Relaxed surfaces of CsTi3Bi5 (P6/mmm)

Miller indices refer to the conventional cell with roughly a = 5.8 Å, c = 9.2 Å. A slab's termination, or an adsorbate's site, needn't be the most stable one. Unless it was free, the lattice is the bulk crystal's, which may come from another functional.

A (0001) slab (10 Bi, 2 Cs and 6 Ti atoms), relaxed in r2SCAN+rVV10 with the first 9 atoms held:
18
Lattice="5.7817 0 0 -2.8909 5.0071 0 0 0 32.9073" pbc="T T F"
Bi 0 0 12.891
Ti 2.891 0 12.891
Ti -1.445 2.504 12.891
Ti 1.445 2.504 12.891
Bi 2.891 1.669 15.316
Bi 0 3.338 15.316
Cs 0 0 17.591
Bi 2.891 1.669 19.866
Bi 0 3.338 19.866
Cs 0 0 8.772
Bi 2.891 1.669 10.497
Bi 0 3.338 10.497
Bi 0 0 22.338
Ti 2.891 0 22.287
Ti -1.445 2.504 22.287
Ti 1.445 2.504 22.287
Bi 2.891 1.669 24.747
Bi 0 3.338 24.747
